Relaxed structures: Im-3m Fe(110) on I4/mmm TiH2(101)

9 cells of Fe(110) on 6 of TiH2(101), with [3-31] along [11-1]; the film is strained by −1.2% and −1.9% in the plane and +1.7% along its normal. The learned potential PET-MAD placed the film on the substrate, for up to three pairs of terminations. DFT then relaxed up to 6 Å on each side of the interface, with the rest of the substrate held and the rest of the film rigid, and the same atoms of each slab alone.

The strained slab of Im-3m Fe(110) alone (Fe54), relaxed in r2SCAN+rVV10:
54
Lattice="6.1459 0 0 1.9064 8.1862 0 0 0 24" pbc="T T F"
Fe 0.2 0.394 6.886
Fe 2.46 1.304 6.886
Fe 4.721 2.214 6.886
Fe 0.835 3.123 6.886
Fe 3.096 4.033 6.886
Fe 5.356 4.942 6.886
Fe 1.471 5.852 6.886
Fe 3.731 6.761 6.886
Fe 5.992 7.671 6.886
Fe 4.403 0.849 8.917
Fe 0.517 1.759 8.917
Fe 2.778 2.668 8.917
Fe 5.038 3.578 8.917
Fe 1.153 4.488 8.917
Fe 3.413 5.397 8.917
Fe 5.674 6.307 8.917
Fe 1.788 7.216 8.917
Fe 4.049 8.126 8.917
Fe 0.2 0.395 10.967
Fe 2.46 1.304 10.967
Fe 4.721 2.214 10.967
Fe 0.835 3.123 10.967
Fe 3.096 4.033 10.967
Fe 5.356 4.942 10.967
Fe 1.471 5.852 10.967
Fe 3.731 6.762 10.967
Fe 5.992 7.671 10.967
Fe 4.403 0.849 13.026
Fe 0.517 1.759 13.026
Fe 2.778 2.668 13.026
Fe 5.038 3.578 13.026
Fe 1.153 4.488 13.026
Fe 3.413 5.397 13.026
Fe 5.674 6.307 13.026
Fe 1.788 7.216 13.026
Fe 4.049 8.126 13.026
Fe 0.2 0.395 15.079
Fe 2.46 1.304 15.079
Fe 4.721 2.214 15.079
Fe 0.835 3.123 15.079
Fe 3.096 4.033 15.079
Fe 5.356 4.942 15.079
Fe 1.471 5.852 15.079
Fe 3.731 6.762 15.079
Fe 5.992 7.671 15.079
Fe 4.403 0.849 17.131
Fe 0.517 1.759 17.131
Fe 2.778 2.668 17.131
Fe 5.038 3.578 17.131
Fe 1.153 4.488 17.131
Fe 3.413 5.397 17.131
Fe 5.674 6.307 17.131
Fe 1.788 7.216 17.131
Fe 4.049 8.126 17.131
